Relaxed structures: Pm-3m LaAlO3(100) on Pmc21 AlGaN2(100) [wurtzite (11-20)]

4 cells of LaAlO3(100) on 2 of AlGaN2(100), with [001] along [01-1]; the film is strained by +1.8% and −4.7% in the plane and +1.3% along its normal. The learned potential PET-MAD placed the film on the substrate, for up to three pairs of terminations. DFT then relaxed up to 6 Å on each side of the interface, with the rest of the substrate held and the rest of the film rigid, and the same atoms of each slab alone.

The strained slab of Pm-3m LaAlO3(100) alone (20 Al, 20 La and 60 O atoms), relaxed in r2SCAN+rVV10:
100
Lattice="5.0877 5.4351 0 -5.0877 5.4351 0 0 0 32" pbc="T T F"
O 1.612 2.643 6.608
O 2.073 8.145 6.609
O -0.725 5.252 6.656
O 4.412 5.537 6.656
Al -1.993 6.736 6.692
O -0.701 8.112 6.659
Al 0.591 9.488 6.692
Al 0.672 4.158 6.784
O -3.245 5.394 6.782
Al 3.014 6.63 6.784
O 1.843 5.394 6.93
La 0.604 1.261 8.547
La 3.135 3.977 8.549
La -2.006 4.093 8.546
La 0.551 6.813 8.548
O 0.443 3.851 8.56
O -1.946 6.814 8.563
O 3.243 6.937 8.56
O 0.544 9.409 8.563
O -3.246 5.396 10.447
O 1.842 5.396 10.361
O 1.857 2.685 10.488
Al 0.556 4.016 10.478
O -0.695 5.406 10.465
O 4.377 5.378 10.464
Al -1.967 6.761 10.498
Al 3.13 6.772 10.478
O -0.699 8.11 10.514
O 1.833 8.106 10.488
Al 0.566 9.462 10.498
O -0.699 2.674 10.6
La 0.571 1.318 12.393
La -1.973 4.035 12.393
O 0.571 4.035 12.393
La 3.115 4.035 12.393
O -1.973 6.753 12.393
La 0.571 6.753 12.393
O 3.115 6.753 12.393
O 0.571 9.47 12.393
O -0.701 2.676 14.305
O 1.843 2.676 14.305
Al 0.571 4.035 14.305
O -3.245 5.394 14.305
O -0.701 5.394 14.305
O 1.843 5.394 14.305
O 4.387 5.394 14.305
Al -1.973 6.753 14.305
Al 3.115 6.753 14.305
O -0.701 8.112 14.305
O 1.843 8.112 14.305
Al 0.571 9.47 14.305
La 0.571 1.318 16.218
La -1.973 4.035 16.218
O 0.571 4.035 16.218
La 3.115 4.035 16.218
O -1.973 6.753 16.218
La 0.571 6.753 16.218
O 3.115 6.753 16.218
O 0.571 9.47 16.218
O -0.701 2.676 18.13
O 1.843 2.676 18.13
Al 0.571 4.035 18.13
O -3.245 5.394 18.13
O -0.701 5.394 18.13
O 1.843 5.394 18.13
O 4.387 5.394 18.13
Al -1.973 6.753 18.13
Al 3.115 6.753 18.13
O -0.701 8.112 18.13
O 1.843 8.112 18.13
Al 0.571 9.47 18.13
La 0.586 1.306 20.045
La -1.981 4.037 20.035
O 0.506 3.954 20.048
La 3.125 4.012 20.003
O -1.975 6.791 20.043
La 0.56 6.776 20.029
O 3.178 6.841 20.042
O 0.557 9.45 20.038
O 1.956 5.279 21.714
O -3.112 5.259 21.884
O -0.584 5.554 21.942
Al 3.116 6.742 21.941
O 1.718 7.975 21.942
O 1.721 2.581 22.009
Al 0.565 4.067 21.951
O 4.502 5.499 21.961
Al -2.022 6.747 22.008
O -0.811 8.226 21.969
Al 0.598 9.499 21.993
O -0.836 2.823 22.175
La 3.119 4.098 23.686
La 0.583 6.781 23.736
O 0.77 4.292 23.835
O 2.956 6.449 23.824
La -1.997 4.174 23.997
O -1.942 6.736 23.981
O 0.582 9.394 23.958
La 0.309 1.667 24.083
O -0.909 2.861 25.37

The interface (44 Al, 24 Ga, 20 La, 48 N and 60 O atoms), relaxed in r2SCAN+rVV10:
196
Lattice="5.0877 5.4351 0 -5.0877 5.4351 0 0 0 50.4" pbc="T T F"
N 0.616 0.947 6.87
N -1.93 4.485 6.87
N 3.158 4.485 6.87
N 0.616 6.382 6.87
Ga -0.12 4.695 7.05
Ga -2.664 6.171 7.05
Ga 2.424 6.171 7.05
Ga -0.12 10.13 7.05
Al 0.004 1.836 8.378
Al -2.543 3.597 8.377
N 0.656 3.588 8.404
Al 2.545 3.597 8.377
N -1.884 7.28 8.403
Al 0.004 7.271 8.378
N 3.203 7.28 8.403
N 0.656 9.024 8.404
N 0.579 0.952 9.98
N -1.966 4.481 9.979
Ga -0.004 4.528 10.004
N 3.122 4.481 9.979
Ga -2.547 6.341 10.003
Ga 2.541 6.341 10.003
N 0.579 6.388 9.98
Ga -0.004 9.963 10.004
Al -0.002 1.818 11.554
Al -2.546 3.617 11.554
N 0.649 3.585 11.553
Al 2.541 3.617 11.554
N -1.894 7.285 11.553
Al -0.002 7.253 11.554
N 3.194 7.285 11.553
N 0.649 9.02 11.553
N 0.58 0.944 13.122
N -1.963 4.491 13.122
Ga -0.002 4.52 13.122
N 3.124 4.491 13.122
Ga -2.546 6.35 13.122
N 0.58 6.379 13.122
Ga 2.542 6.35 13.122
Ga -0.002 9.955 13.122
Al 0 1.816 14.693
Al -2.544 3.619 14.693
N 0.655 3.581 14.693
Al 2.544 3.619 14.693
N -1.889 7.289 14.693
Al 0 7.251 14.693
N 3.199 7.289 14.693
N 0.655 9.017 14.693
N 0.58 0.944 16.264
N -1.963 4.491 16.264
Ga -0.002 4.52 16.264
N 3.124 4.491 16.264
Ga -2.546 6.35 16.264
N 0.58 6.379 16.264
Ga 2.542 6.35 16.264
Ga -0.002 9.955 16.264
Al 0 1.816 17.834
Al -2.544 3.619 17.834
N 0.655 3.581 17.834
Al 2.544 3.619 17.834
N -1.889 7.289 17.834
Al 0 7.251 17.834
N 3.199 7.289 17.834
N 0.655 9.017 17.834
N 0.583 0.941 19.415
N -1.961 4.499 19.41
Ga -0.007 4.52 19.402
N 3.131 4.505 19.373
Ga -2.545 6.349 19.403
N 0.586 6.376 19.41
Ga 2.546 6.359 19.407
Ga 0.001 9.952 19.406
Al 2.534 3.623 20.919
Al -0.003 1.81 20.987
Al -2.538 3.643 20.994
N 0.641 3.575 20.969
N -1.885 7.294 20.966
Al 0.012 7.253 20.98
N 3.199 7.31 20.971
N 0.664 9.023 20.975
N 3.126 4.528 22.411
N 0.592 0.926 22.592
Ga 0.016 4.501 22.563
N -1.949 4.562 22.589
N 0.602 6.345 22.562
Ga -2.544 6.406 22.561
Ga 2.576 6.377 22.555
Ga -0.024 9.942 22.558
Al 2.603 3.725 24.026
N 0.676 8.93 24.048
Al -0.016 1.845 24.097
N -1.849 1.985 24.051
Al -2.596 3.632 24.08
N 0.718 3.595 24.116
Al -0.047 7.229 24.057
N -1.892 7.369 24.115
O 3.567 4.955 24.932
O 0.202 6.616 25.858
O 0.269 1.372 25.979
O -2.397 4.089 25.951
La 2.681 6.596 26.214
La 0.017 9.451 26.259
La 0.138 3.989 26.376
La -2.413 6.683 26.353
O 2.431 3.603 26.514
O -1.159 2.593 28.139
Al -2.46 3.923 28.221
O -3.756 5.256 28.188
O -1.196 5.323 28.205
O 3.877 5.328 28.166
O 1.39 7.981 28.206
Al 0.085 1.206 28.292
Al 2.619 3.883 28.28
O 1.325 5.272 28.292
Al 0.121 6.654 28.338
O -1.137 7.976 28.3
O 1.35 2.497 28.503
O -2.44 3.921 30.136
O 0.029 1.127 30.179
La 0.091 3.913 30.174
O 2.676 3.966 30.172
La -2.455 6.627 30.172
O 0.097 6.625 30.192
La 2.638 6.614 30.16
La 0.093 9.352 30.159
Al 0.091 1.192 32.085
O -1.181 2.551 32.085
O 1.363 2.551 32.085
Al -2.453 3.91 32.085
Al 2.635 3.91 32.085
O -3.725 5.269 32.085
O -1.181 5.269 32.085
O 1.363 5.269 32.085
O 3.907 5.269 32.085
Al 0.091 6.627 32.085
O -1.181 7.986 32.085
O 1.363 7.986 32.085
O 0.091 1.192 33.997
O -2.453 3.91 33.997
La 0.091 3.91 33.997
O 2.635 3.91 33.997
La -2.453 6.627 33.997
O 0.091 6.627 33.997
La 2.635 6.627 33.997
La 0.091 9.345 33.997
Al 0.091 1.192 35.91
O -1.181 2.551 35.91
O 1.363 2.551 35.91
Al -2.453 3.91 35.91
Al 2.635 3.91 35.91
O -3.725 5.269 35.91
O -1.181 5.269 35.91
O 1.363 5.269 35.91
O 3.907 5.269 35.91
Al 0.091 6.627 35.91
O -1.181 7.986 35.91
O 1.363 7.986 35.91
O 0.091 1.192 37.822
O -2.453 3.91 37.822
La 0.091 3.91 37.822
O 2.635 3.91 37.822
La -2.453 6.627 37.822
O 0.091 6.627 37.822
La 2.635 6.627 37.822
La 0.091 9.345 37.822
O 3.909 5.264 39.599
Al 0.076 1.173 39.726
O -1.175 2.564 39.734
Al -2.447 3.916 39.705
Al 2.65 3.926 39.726
O -3.713 5.273 39.717
O -1.179 5.266 39.689
O 1.352 5.263 39.716
Al 0.087 6.619 39.705
O -1.188 7.97 39.735
O 1.364 2.548 39.831
O 1.364 7.984 39.753
O -0.041 1.009 41.635
O -2.424 3.964 41.635
La 0.069 3.98 41.648
O 2.766 4.087 41.634
La -2.432 6.565 41.646
O 0.063 6.568 41.635
La 0.128 9.288 41.649
La 2.596 6.692 41.651
O 1.364 2.55 43.272
Al 0.19 1.316 43.408
Al 2.536 3.787 43.408
O 1.363 7.985 43.431
Al -2.473 3.892 43.505
O -1.181 5.268 43.547
Al 0.111 6.646 43.505
O -1.155 8.126 43.548
O -1.206 2.414 43.55
O -3.951 5.234 43.586
O 1.59 5.303 43.584

The strained slab of Pm-3m LaAlO3(100) alone (20 Al, 20 La and 60 O atoms), relaxed in r2SCAN+rVV10:
100
Lattice="5.0877 5.4351 0 -5.0877 5.4351 0 0 0 32" pbc="T T F"
O 3.812 5.359 6.649
O -2.435 3.884 7.994
O 0.1 6.607 8.004
La 2.663 6.674 7.958
La -0.087 9.559 7.967
O 0.282 1.493 8.156
O 2.446 3.612 8.161
La 0.088 3.934 8.24
La -2.462 6.682 8.286
O 3.766 5.426 9.81
Al 0.089 1.23 10.031
Al -2.496 3.897 9.968
Al 2.629 3.898 10.037
O 1.224 5.123 10.031
O -3.86 5.153 9.955
O -1.306 5.41 9.999
Al 0.123 6.662 9.976
O -1.044 8.123 10.008
O -1.045 2.733 10.062
O 1.512 7.84 10.083
O 1.497 2.417 10.285
O 0.029 1.102 11.939
O -2.455 3.956 11.942
O 2.697 4.006 11.941
O 0.08 6.61 11.945
La 0.09 3.925 11.972
La -2.438 6.598 11.996
La 2.632 6.626 11.951
La 0.107 9.333 11.951
Al 0.095 1.193 13.871
O -1.177 2.552 13.871
O 1.367 2.552 13.871
Al -2.449 3.91 13.871
Al 2.639 3.91 13.871
O -3.721 5.269 13.871
O -1.177 5.269 13.871
O 1.367 5.269 13.871
O 3.911 5.269 13.871
Al 0.095 6.628 13.871
O -1.177 7.987 13.871
O 1.367 7.987 13.871
O 0.095 1.193 15.784
O -2.449 3.91 15.784
La 0.095 3.91 15.784
O 2.639 3.91 15.784
La -2.449 6.628 15.784
O 0.095 6.628 15.784
La 2.639 6.628 15.784
La 0.095 9.345 15.784
Al 0.095 1.193 17.696
O -1.177 2.552 17.696
O 1.367 2.552 17.696
Al -2.449 3.91 17.696
Al 2.639 3.91 17.696
O -3.721 5.269 17.696
O -1.177 5.269 17.696
O 1.367 5.269 17.696
O 3.911 5.269 17.696
Al 0.095 6.628 17.696
O -1.177 7.987 17.696
O 1.367 7.987 17.696
O 0.095 1.193 19.608
O -2.449 3.91 19.608
La 0.095 3.91 19.608
O 2.639 3.91 19.608
La -2.449 6.628 19.608
O 0.095 6.628 19.608
La 2.639 6.628 19.608
La 0.095 9.345 19.608
O 3.913 5.265 21.386
Al 0.08 1.173 21.512
O -1.171 2.564 21.521
Al -2.443 3.916 21.491
Al 2.654 3.927 21.512
O -3.71 5.273 21.503
O -1.175 5.266 21.476
O 1.356 5.263 21.502
Al 0.09 6.62 21.491
O -1.184 7.971 21.521
O 1.368 7.985 21.54
O 1.368 2.549 21.618
O -0.037 1.009 23.421
O -2.42 3.965 23.421
La 0.072 3.981 23.435
O 2.77 4.088 23.42
La -2.428 6.566 23.433
O 0.067 6.569 23.421
La 2.6 6.693 23.437
La 0.132 9.289 23.435
O 1.368 2.55 25.058
Al 0.194 1.317 25.194
Al 2.54 3.787 25.194
O 1.367 7.985 25.218
O -1.202 2.414 25.336
Al -2.469 3.893 25.292
O -1.177 5.268 25.333
Al 0.115 6.646 25.292
O -1.151 8.126 25.334
O -3.947 5.234 25.372
O 1.594 5.303 25.371

The interface (44 Al, 24 Ga, 20 La, 48 N and 60 O atoms), relaxed in r2SCAN+rVV10:
196
Lattice="5.0877 5.4351 0 -5.0877 5.4351 0 0 0 51.2" pbc="T T F"
N 0.689 3.591 6.721
N -1.853 7.279 6.721
N 3.234 7.279 6.721
N 0.689 9.027 6.721
Al -0.094 1.993 6.933
Al -2.639 3.441 6.936
Al 2.449 3.441 6.936
Al -0.094 7.428 6.933
Ga 0.01 4.534 8.239
Ga -2.534 6.335 8.237
Ga 2.554 6.335 8.237
Ga 0.01 9.969 8.239
N 0.597 0.937 8.289
N -1.947 4.497 8.291
N 3.14 4.497 8.291
N 0.597 6.372 8.289
Al 0.003 1.819 9.88
Al -2.542 3.615 9.881
N 0.65 3.593 9.855
Al 2.545 3.615 9.881
N -1.893 7.277 9.855
Al 0.003 7.254 9.88
N 3.195 7.277 9.855
N 0.65 9.028 9.855
N 0.588 0.94 11.433
N -1.956 4.494 11.433
Ga 0.003 4.521 11.429
N 3.132 4.494 11.433
Ga -2.541 6.348 11.429
Ga 2.547 6.348 11.429
N 0.588 6.375 11.433
Ga 0.004 9.956 11.429
Al 0 1.816 12.998
Al -2.544 3.619 12.998
N 0.655 3.581 12.998
Al 2.544 3.619 12.998
N -1.889 7.289 12.998
Al 0 7.251 12.998
N 3.199 7.289 12.998
N 0.655 9.017 12.998
N 0.58 0.944 14.569
N -1.963 4.491 14.569
Ga -0.002 4.52 14.569
N 3.124 4.491 14.569
Ga -2.546 6.35 14.569
N 0.58 6.379 14.569
Ga 2.542 6.35 14.569
Ga -0.002 9.955 14.569
Al 0 1.816 16.139
Al -2.544 3.619 16.139
N 0.655 3.581 16.139
Al 2.544 3.619 16.139
N -1.889 7.289 16.139
Al 0 7.251 16.139
N 3.199 7.289 16.139
N 0.655 9.017 16.139
N 0.58 0.944 17.71
N -1.963 4.491 17.71
Ga -0.002 4.52 17.71
N 3.124 4.491 17.71
Ga -2.546 6.35 17.71
N 0.58 6.379 17.71
Ga 2.542 6.35 17.71
Ga -0.002 9.955 17.71
Al -0.002 1.814 19.279
Al -2.546 3.623 19.281
N 0.651 3.582 19.283
Al 2.543 3.621 19.277
Al -0.001 7.248 19.282
N -1.893 7.288 19.282
N 3.195 7.291 19.28
N 0.651 9.016 19.283
N 0.579 0.929 20.838
N -1.962 4.504 20.842
N 3.127 4.506 20.833
N 0.582 6.369 20.85
Ga 2.539 6.36 20.846
Ga -0.007 4.515 20.852
Ga -2.552 6.356 20.851
Ga -0.001 9.945 20.858
Al -0.003 1.786 22.419
N 0.665 3.539 22.411
Al 2.542 3.634 22.403
Al -2.538 3.661 22.433
Al -0.014 7.232 22.427
N -1.884 7.323 22.415
N 3.2 7.331 22.423
N 0.671 8.981 22.431
N 0.597 0.861 23.904
N -1.913 4.611 23.922
N 3.132 4.566 23.881
N 0.552 6.28 23.936
Ga 2.513 6.344 23.9
Ga 0.006 4.439 23.956
Ga -2.581 6.412 23.953
Ga -0.037 9.921 23.953
O -0.294 3.247 25.54
O -2.808 7.729 25.547
O 2.317 7.684 25.492
O -0.234 8.605 25.484
Al 0.553 1.384 25.733
Al -2.078 3.881 25.663
Al 3.061 4.057 25.721
Al 0.682 6.986 25.664
O 1.627 5.244 26.133
O -3.207 5.274 26.148
O 4.276 5.598 26.131
O 0.351 6.944 27.508
O -1.913 3.815 27.639
O 0.536 1.597 27.686
O 3.1 3.789 27.687
La 3.048 6.704 27.725
La 0.496 9.545 27.693
La 0.538 4.043 27.763
La -2.083 6.761 27.757
Al 0.504 1.351 29.639
Al -2.028 3.999 29.609
Al 3.071 4.003 29.628
O -3.264 5.435 29.561
O -0.722 5.356 29.582
O 1.818 5.448 29.555
O 4.368 5.354 29.571
O 1.723 8.152 29.627
O -0.811 2.622 29.75
O 1.749 2.721 29.71
Al 0.495 6.777 29.651
O -0.802 8.054 29.73
O 0.511 1.314 31.55
O -2.033 4.032 31.55
La 0.511 4.032 31.55
O 3.054 4.032 31.55
La -2.033 6.749 31.55
O 0.511 6.749 31.55
La 3.054 6.749 31.55
La 0.511 9.467 31.55
Al 0.511 1.314 33.462
O -0.761 2.673 33.462
O 1.782 2.673 33.462
Al -2.033 4.032 33.462
Al 3.054 4.032 33.462
O -3.305 5.391 33.462
O -0.761 5.391 33.462
O 1.782 5.391 33.462
O 4.326 5.391 33.462
Al 0.511 6.749 33.462
O -0.761 8.108 33.462
O 1.782 8.108 33.462
O 0.511 1.314 35.375
O -2.033 4.032 35.375
La 0.511 4.032 35.375
O 3.054 4.032 35.375
La -2.033 6.749 35.375
O 0.511 6.749 35.375
La 3.054 6.749 35.375
La 0.511 9.467 35.375
Al 0.511 1.314 37.287
O -0.761 2.673 37.287
O 1.782 2.673 37.287
Al -2.033 4.032 37.287
Al 3.054 4.032 37.287
O -3.305 5.391 37.287
O -0.761 5.391 37.287
O 1.782 5.391 37.287
O 4.326 5.391 37.287
Al 0.511 6.749 37.287
O -0.761 8.108 37.287
O 1.782 8.108 37.287
O 0.497 1.294 39.195
La 0.525 4.019 39.202
O -1.97 4.12 39.2
O 3.053 4.07 39.2
O 0.445 6.668 39.205
La 3.065 6.726 39.16
La -2.042 6.751 39.193
La 0.499 9.49 39.186
O 1.896 7.993 40.871
O 1.915 2.538 41.041
Al 0.537 1.343 41.15
O -0.647 2.778 41.118
Al -2.032 4.021 41.098
O -3.43 5.254 41.099
O 4.216 5.505 41.127
Al 0.504 6.781 41.108
O -0.644 8.268 41.099
Al 3.005 4.026 41.165
O 1.66 5.295 41.166
O -0.897 5.537 41.332
La 3.058 6.812 42.843
La 0.522 9.495 42.893
O -2.193 3.728 42.982
O 0.71 7.005 42.992
O 0.521 1.238 43.115
O 3.085 4.015 43.139
La 0.249 4.381 43.24
La -2.058 6.888 43.154
O -0.97 5.575 44.527
